Relaxed crystal structures

BaIrGa3 (Cmcm), relaxed in r2SCAN:
{"group": "Cmcm", "cell": {"a": 6.5, "b": 10.267, "c": 6.615}, "sites": [["Ba", "4c", 0, 0.2675, 0.25], ["Ir", "4c", 0, 0.878, 0.25], ["Ga", "4c", 0, 0.6386, 0.25], ["Ga", "8e", 0.2176, 0, 0]]}

ThPtGa3 (I4mm), relaxed in r2SCAN:
{"group": "I4mm", "cell": {"a": 4.3, "c": 10.483}, "sites": [["Th", "2a", 0, 0, 0], ["Pt", "2a", 0, 0, 0.3579], ["Ga", "2a", 0, 0, 0.5895], ["Ga", "4b", 0, 0.5, 0.2375]]}

BaRuGa3 (Cmcm), relaxed in r2SCAN:
{"group": "Cmcm", "cell": {"a": 6.651, "b": 10.394, "c": 6.247}, "sites": [["Ba", "4c", 0, 0.2472, 0.25], ["Ru", "4c", 0, 0.9041, 0.25], ["Ga", "4c", 0, 0.6668, 0.25], ["Ga", "8e", 0.2599, 0, 0]]}
